Relaxed structures: P-3m1 CaMg2As2(0001) on Fm-3m Cs2PbCl6(111)

3 cells of CaMg2As2(0001) on 1 of Cs2PbCl6(111), with [01-10] along [10-1]; the film is strained by −2.3% and −2.3% in the plane and +1.3% along its normal. The learned potential PET-MAD placed the film on the substrate, for up to three pairs of terminations. DFT then relaxed up to 6 Å on each side of the interface, with the rest of the substrate held and the rest of the film rigid, and the same atoms of each slab alone.

The interface (18 As, 9 Ca, 24 Cl, 8 Cs, 18 Mg and 4 Pb atoms), relaxed in r2SCAN+rVV10:
81
Lattice="7.3373 0 0 -3.6687 6.3543 0 0 0 57.6" pbc="T T F"
Cl 1.806 1.052 6.969
Cl 5.523 1.052 6.975
Cl 3.66 4.272 6.967
Cs 0 4.238 7.055
Pb -0.001 0.006 8.406
Cl -0.002 2.07 9.905
Cl -1.884 5.326 9.901
Cl 1.88 5.327 9.9
Cs 3.668 2.123 9.978
Cs 0 0 12.967
Cl 3.669 0.041 12.996
Cl 1.87 3.157 12.996
Cl 5.468 3.157 12.996
Pb 3.669 2.118 14.464
Cl 1.87 1.079 15.933
Cl 5.468 1.079 15.933
Cl 3.669 4.195 15.933
Cs 0 4.236 15.962
Cs 3.669 2.118 18.958
Cl 0 2.159 18.986
Cl -1.799 5.275 18.986
Cl 1.799 5.275 18.986
Pb 0 4.236 20.455
Cl -1.799 3.198 21.924
Cl 1.799 3.198 21.924
Cl 0 6.314 21.924
Cs 0 0 21.953
Cs -0.003 4.229 24.843
Cl 1.872 1.013 24.99
Cl 5.508 1.106 24.998
Cl 3.609 4.205 24.995
Pb 3.664 6.342 26.53
Cs 3.657 2.103 27.596
Cl 0.396 2.183 28.693
Cl -1.973 4.88 28.69
Cl 1.546 5.585 28.673
Mg 1.096 2.061 30.887
Mg -2.39 4.305 30.884
Mg 1.292 6.205 30.88
As 3.669 2.076 31.829
As 0.002 4.194 32.147
As 3.667 6.311 32.139
Ca 2.465 0.002 33.767
Ca 6.066 2.071 33.766
Ca 2.475 4.155 33.767
As 1.222 2.077 35.619
As 4.894 4.194 35.62
As 1.223 6.31 35.619
Mg 3.67 2.076 36.44
Mg 0.001 4.194 36.44
Mg 3.67 6.312 36.44
Mg 1.222 2.075 38.341
Mg 4.891 4.193 38.341
Mg 1.222 6.311 38.341
As 3.669 2.076 39.183
As 0 4.194 39.183
As 3.669 6.312 39.183
Ca 6.115 2.076 40.987
Ca 2.446 4.194 40.987
Ca -1.223 6.312 40.987
As 1.224 2.077 42.79
As 4.893 4.195 42.79
As 1.224 6.313 42.79
Mg 3.67 2.076 43.632
Mg 0.001 4.194 43.632
Mg 3.67 6.312 43.632
Mg 1.222 2.075 45.533
Mg 4.891 4.193 45.533
Mg 1.222 6.311 45.533
As 3.669 2.075 46.375
As 0 4.193 46.375
As 3.669 6.311 46.375
Ca 6.116 2.079 48.152
Ca 2.447 4.197 48.152
Ca -1.222 6.315 48.152
As 1.22 2.076 50.003
As 4.888 4.194 50.003
As 1.22 6.312 50.003
Mg 3.664 2.077 50.684
Mg -0.004 4.195 50.684
Mg 3.664 6.313 50.684

The strained slab of P-3m1 CaMg2As2(0001) alone (18 As, 9 Ca and 18 Mg atoms), relaxed in r2SCAN+rVV10:
45
Lattice="7.3373 0 0 -3.6687 6.3543 0 0 0 33.6" pbc="T T F"
Mg 1.222 2.075 7.103
Mg 4.891 4.193 7.103
Mg 1.222 6.311 7.103
As 3.669 2.074 7.783
As 0 4.192 7.783
As 3.669 6.31 7.783
Ca 6.115 2.072 9.634
Ca 2.447 4.191 9.634
Ca -1.222 6.309 9.634
As 1.224 2.073 11.412
As 4.892 4.191 11.412
As 1.224 6.309 11.412
Mg 3.67 2.074 12.253
Mg 0.001 4.192 12.253
Mg 3.67 6.31 12.253
Mg 1.222 2.073 14.154
Mg 4.891 4.191 14.154
Mg 1.222 6.309 14.154
As 3.669 2.074 14.996
As 0 4.192 14.996
As 3.669 6.31 14.996
Ca 6.114 2.074 16.8
Ca 2.446 4.192 16.8
Ca -1.223 6.31 16.8
As 1.224 2.074 18.603
As 4.893 4.192 18.603
As 1.224 6.311 18.603
Mg 3.67 2.074 19.445
Mg 0.001 4.192 19.445
Mg 3.67 6.31 19.445
Mg 1.222 2.073 21.346
Mg 4.891 4.191 21.346
Mg 1.222 6.309 21.346
As 3.669 2.073 22.188
As 0 4.191 22.188
As 3.669 6.309 22.188
Ca 6.116 2.076 23.965
Ca 2.447 4.194 23.965
Ca -1.222 6.312 23.965
As 1.22 2.074 25.816
As 4.888 4.192 25.816
As 1.22 6.31 25.816
Mg 3.664 2.075 26.497
Mg -0.004 4.193 26.497
Mg 3.664 6.311 26.497
